Relaxed structures: Fm-3m MgO(100) on Cmcm KCuO2(010)

8 cells of MgO(100) on 3 of KCuO2(010), with [001] along [100]; the film is strained by +2.8% and −3.1% in the plane and +0.4% along its normal. The learned potential PET-MAD placed the film on the substrate, for up to three pairs of terminations. DFT then relaxed up to 6 Å on each side of the interface, with the rest of the substrate held and the rest of the film rigid, and the same atoms of each slab alone.

The interface (24 Cu, 24 K, 72 Mg and 120 O atoms), relaxed in r2SCAN+rVV10:
240
Lattice="4.301 0 0 0 16.2189 0 0 0 56" pbc="T T F"
K 2.156 1.352 7.546
K 2.156 6.758 7.546
K 2.156 12.165 7.546
O 0.006 0.027 8.461
O 0.005 2.677 8.462
O 0.006 5.434 8.461
O 0.005 8.083 8.462
O 0.006 10.84 8.461
O 0.005 13.489 8.462
Cu 0.003 4.055 9.642
Cu 0.003 9.462 9.642
Cu 0.003 14.868 9.642
Cu 0.003 1.351 9.714
Cu 0.003 6.758 9.714
Cu 0.003 12.164 9.714
O 4.3 2.732 10.893
O 0.001 5.377 10.894
O 4.3 8.139 10.893
O 0.001 10.783 10.894
O 4.3 13.545 10.893
O 0.001 16.189 10.894
K 2.156 4.053 11.98
K 2.156 9.459 11.98
K 2.156 14.865 11.98
K 0 1.352 13.145
K 0 6.758 13.145
K 0 12.164 13.145
O 2.151 0.025 14.235
O 2.151 2.678 14.235
O 2.151 5.432 14.235
O 2.151 8.084 14.235
O 2.151 10.838 14.235
O 2.151 13.49 14.235
Cu 2.151 4.055 15.429
Cu 2.151 9.461 15.429
Cu 2.151 14.867 15.429
Cu 2.151 1.352 15.488
Cu 2.151 6.758 15.488
Cu 2.151 12.164 15.488
O 2.151 2.729 16.682
O 2.151 5.381 16.682
O 2.151 8.135 16.682
O 2.151 10.787 16.682
O 2.151 13.541 16.682
O 2.151 16.193 16.682
K 0 4.055 17.772
K 0 9.461 17.772
K 0 14.867 17.772
K 2.151 1.352 18.94
K 2.151 6.758 18.94
K 2.151 12.164 18.94
O 0 0.025 20.03
O 0 2.678 20.03
O 0 5.432 20.03
O 0 8.084 20.03
O 0 10.838 20.03
O 0 13.49 20.03
Cu 0 4.055 21.224
Cu 0 9.461 21.224
Cu 0 14.867 21.224
Cu 0 1.352 21.283
Cu 0 6.758 21.283
Cu 0 12.164 21.283
O 0 2.729 22.477
O 0 5.381 22.477
O 0 8.135 22.477
O 0 10.787 22.477
O 0 13.541 22.477
O 0 16.193 22.477
K 2.151 4.055 23.567
K 2.151 9.461 23.567
K 2.151 14.867 23.567
K 0.011 1.347 24.706
K 0.011 6.763 24.706
K 0.009 12.165 24.713
O 2.162 0.029 25.8
O 2.162 2.666 25.785
O 2.162 5.445 25.785
O 2.162 8.082 25.8
O 2.159 10.842 25.8
O 2.159 13.488 25.8
Cu 2.167 1.352 27.045
Cu 2.168 4.056 26.952
Cu 2.167 6.759 27.045
Cu 2.167 9.463 26.977
Cu 2.164 12.165 27.049
Cu 2.167 14.867 26.977
O 2.172 2.738 28.211
O 2.172 5.373 28.211
O 2.173 8.132 28.234
O 2.17 10.787 28.227
O 2.171 13.543 28.227
O 2.173 16.198 28.234
K 0.022 4.056 28.995
K 0.018 9.414 29.048
K 0.019 14.916 29.047
O 0.108 4.052 31.73
O 0.109 8.132 31.738
Mg 2.258 8.103 31.75
Mg 2.262 12.162 31.709
O 0.109 16.192 31.738
Mg 2.258 0.002 31.75
Mg 0.11 2.005 31.796
O 2.261 2.027 31.785
Mg 2.255 4.052 31.801
Mg 0.11 6.1 31.797
O 2.261 6.078 31.785
O 2.264 10.132 31.775
O 0.112 12.162 31.778
O 2.264 14.192 31.775
Mg 0.115 10.158 31.892
Mg 0.115 14.165 31.892
Mg 0.11 0.001 33.884
O 0.11 2.025 33.884
Mg 2.261 2.021 33.877
Mg 0.109 4.052 33.878
O 2.26 4.052 33.889
O 0.11 6.08 33.884
Mg 2.261 6.084 33.877
Mg 0.11 8.104 33.885
O 2.26 8.11 33.886
O 0.112 10.133 33.915
Mg 2.263 10.138 33.888
Mg 0.111 12.162 33.9
O 2.262 12.162 33.892
O 0.112 14.191 33.915
Mg 2.263 14.186 33.888
O 2.26 16.213 33.886
O 0.11 0 35.993
Mg 2.261 -0.002 35.989
Mg 0.11 2.026 35.99
O 2.261 2.025 35.991
O 0.11 4.052 35.989
Mg 2.26 4.052 35.988
Mg 0.11 6.079 35.99
O 2.261 6.079 35.991
O 0.11 8.105 35.993
Mg 2.261 8.106 35.989
Mg 0.111 10.133 36.001
O 2.261 10.133 35.998
O 0.111 12.162 36
Mg 2.261 12.162 35.992
Mg 0.111 14.191 36.001
O 2.261 14.19 35.998
O 0.11 2.025 38.099
Mg 2.261 2.025 38.099
Mg 0.11 4.052 38.099
O 2.261 4.052 38.099
O 0.11 6.08 38.099
Mg 2.261 6.08 38.099
Mg 0.11 8.107 38.099
O 2.261 8.107 38.099
O 0.11 10.134 38.099
Mg 2.261 10.134 38.099
Mg 0.11 12.162 38.099
O 2.261 12.162 38.099
O 0.11 14.189 38.099
Mg 2.261 14.189 38.099
Mg 0.11 16.217 38.099
O 2.261 16.217 38.099
Mg 0.11 2.025 40.2
O 2.261 2.025 40.2
O 0.11 4.052 40.2
Mg 2.261 4.052 40.2
Mg 0.11 6.08 40.2
O 2.261 6.08 40.2
O 0.11 8.107 40.2
Mg 2.261 8.107 40.2
Mg 0.11 10.134 40.2
O 2.261 10.134 40.2
O 0.11 12.162 40.2
Mg 2.261 12.162 40.2
Mg 0.11 14.189 40.2
O 2.261 14.189 40.2
O 0.11 16.217 40.2
Mg 2.261 16.217 40.2
O 0.11 2.025 42.301
Mg 2.261 2.025 42.301
Mg 0.11 4.052 42.301
O 2.261 4.052 42.301
O 0.11 6.08 42.301
Mg 2.261 6.08 42.301
Mg 0.11 8.107 42.301
O 2.261 8.107 42.301
O 0.11 10.134 42.301
Mg 2.261 10.134 42.301
Mg 0.11 12.162 42.301
O 2.261 12.162 42.301
O 0.11 14.189 42.301
Mg 2.261 14.189 42.301
Mg 0.11 16.217 42.301
O 2.261 16.217 42.301
Mg 0.107 2.023 44.404
O 2.26 2.023 44.388
O 0.109 4.051 44.388
Mg 2.258 4.051 44.404
Mg 0.107 6.078 44.404
O 2.26 6.078 44.388
O 0.109 8.106 44.388
Mg 2.258 8.105 44.404
Mg 0.107 10.133 44.404
O 2.26 10.133 44.388
O 0.109 12.16 44.388
Mg 2.258 12.16 44.404
Mg 0.107 14.187 44.404
O 2.26 14.188 44.388
O 0.109 16.215 44.388
Mg 2.258 16.215 44.404
O 0.108 2.022 46.484
Mg 2.262 2.022 46.502
Mg 0.112 4.049 46.502
O 2.259 4.05 46.484
O 0.108 6.077 46.484
Mg 2.262 6.077 46.502
Mg 0.112 8.104 46.502
O 2.259 8.104 46.484
O 0.108 10.132 46.484
Mg 2.262 10.131 46.502
Mg 0.112 12.159 46.502
O 2.259 12.159 46.484
O 0.108 14.187 46.484
Mg 2.262 14.186 46.502
Mg 0.112 16.213 46.502
O 2.259 16.214 46.484
Mg 0.11 2.022 48.594
O 2.26 2.022 48.61
O 0.11 4.049 48.61
Mg 2.261 4.049 48.594
Mg 0.11 6.076 48.594
O 2.26 6.077 48.61
O 0.11 8.104 48.61
Mg 2.261 8.104 48.594
Mg 0.11 10.131 48.594
O 2.26 10.132 48.61
O 0.11 12.159 48.61
Mg 2.261 12.158 48.594
Mg 0.11 14.186 48.594
O 2.26 14.186 48.61
O 0.11 16.214 48.61
Mg 2.261 16.213 48.594

The strained slab of Fm-3m MgO(100) alone (72 Mg and 72 O atoms), relaxed in r2SCAN+rVV10:
144
Lattice="4.301 0 0 0 16.2189 0 0 0 30.24" pbc="T T F"
O 0.11 0 6.68
Mg 2.26 0 6.721
Mg 0.11 2.027 6.721
O 2.26 2.027 6.68
O 0.11 4.054 6.68
Mg 2.26 4.054 6.721
Mg 0.11 6.082 6.721
O 2.26 6.082 6.68
O 0.11 8.109 6.68
Mg 2.26 8.109 6.721
Mg 0.11 10.136 6.721
O 2.26 10.136 6.68
O 0.11 12.164 6.68
Mg 2.26 12.164 6.721
Mg 0.11 14.191 6.721
O 2.26 14.191 6.68
Mg 0.11 0 8.805
O 2.26 0 8.812
O 0.11 2.027 8.812
Mg 2.26 2.027 8.805
Mg 0.11 4.054 8.805
O 2.26 4.054 8.812
O 0.11 6.082 8.812
Mg 2.26 6.082 8.805
Mg 0.11 8.109 8.805
O 2.26 8.109 8.812
O 0.11 10.136 8.812
Mg 2.26 10.136 8.805
Mg 0.11 12.164 8.805
O 2.26 12.164 8.812
O 0.11 14.191 8.812
Mg 2.26 14.191 8.805
O 0.11 0 10.914
Mg 2.26 0 10.914
Mg 0.11 2.027 10.914
O 2.26 2.027 10.914
O 0.11 4.054 10.914
Mg 2.26 4.054 10.914
Mg 0.11 6.082 10.914
O 2.26 6.082 10.914
O 0.11 8.109 10.914
Mg 2.26 8.109 10.914
Mg 0.11 10.137 10.914
O 2.26 10.137 10.914
O 0.11 12.164 10.914
Mg 2.26 12.164 10.914
Mg 0.11 14.191 10.914
O 2.26 14.191 10.914
Mg 0.11 0 13.019
O 2.261 0 13.019
O 0.11 2.027 13.019
Mg 2.261 2.027 13.019
Mg 0.11 4.055 13.019
O 2.261 4.055 13.019
O 0.11 6.082 13.019
Mg 2.261 6.082 13.019
Mg 0.11 8.109 13.019
O 2.261 8.109 13.019
O 0.11 10.137 13.019
Mg 2.261 10.137 13.019
Mg 0.11 12.164 13.019
O 2.261 12.164 13.019
O 0.11 14.191 13.019
Mg 2.261 14.191 13.019
O 0.11 0 15.12
Mg 2.261 0 15.12
Mg 0.11 2.027 15.12
O 2.261 2.027 15.12
O 0.11 4.055 15.12
Mg 2.261 4.055 15.12
Mg 0.11 6.082 15.12
O 2.261 6.082 15.12
O 0.11 8.109 15.12
Mg 2.261 8.109 15.12
Mg 0.11 10.137 15.12
O 2.261 10.137 15.12
O 0.11 12.164 15.12
Mg 2.261 12.164 15.12
Mg 0.11 14.191 15.12
O 2.261 14.191 15.12
Mg 0.11 0 17.221
O 2.261 0 17.221
O 0.11 2.027 17.221
Mg 2.261 2.027 17.221
Mg 0.11 4.055 17.221
O 2.261 4.055 17.221
O 0.11 6.082 17.221
Mg 2.261 6.082 17.221
Mg 0.11 8.109 17.221
O 2.261 8.109 17.221
O 0.11 10.137 17.221
Mg 2.261 10.137 17.221
Mg 0.11 12.164 17.221
O 2.261 12.164 17.221
O 0.11 14.191 17.221
Mg 2.261 14.191 17.221
Mg 0.107 2.026 19.325
O 2.259 2.026 19.308
O 0.109 4.053 19.308
Mg 2.257 4.053 19.325
Mg 0.107 6.08 19.325
O 2.259 6.08 19.308
O 0.109 8.108 19.308
Mg 2.257 8.108 19.325
Mg 0.107 10.135 19.325
O 2.259 10.135 19.308
O 0.109 12.162 19.308
Mg 2.257 12.162 19.325
Mg 0.107 14.19 19.325
O 2.259 14.19 19.308
O 0.109 16.217 19.308
Mg 2.257 16.217 19.325
O 0.108 2.025 21.404
Mg 2.262 2.024 21.423
Mg 0.111 4.051 21.423
O 2.258 4.052 21.404
O 0.108 6.079 21.404
Mg 2.262 6.079 21.423
Mg 0.111 8.106 21.423
O 2.258 8.107 21.404
O 0.108 10.134 21.404
Mg 2.262 10.133 21.423
Mg 0.111 12.161 21.423
O 2.258 12.162 21.404
O 0.108 14.189 21.404
Mg 2.262 14.188 21.423
Mg 0.111 16.216 21.423
O 2.258 16.216 21.404
Mg 0.11 2.024 23.514
O 2.26 2.024 23.53
O 0.109 4.051 23.53
Mg 2.26 4.051 23.514
Mg 0.11 6.078 23.514
O 2.26 6.079 23.53
O 0.109 8.106 23.53
Mg 2.26 8.106 23.514
Mg 0.11 10.133 23.514
O 2.26 10.134 23.53
O 0.109 12.161 23.53
Mg 2.26 12.161 23.514
Mg 0.11 14.188 23.514
O 2.26 14.188 23.53
O 0.109 16.216 23.53
Mg 2.26 16.215 23.514
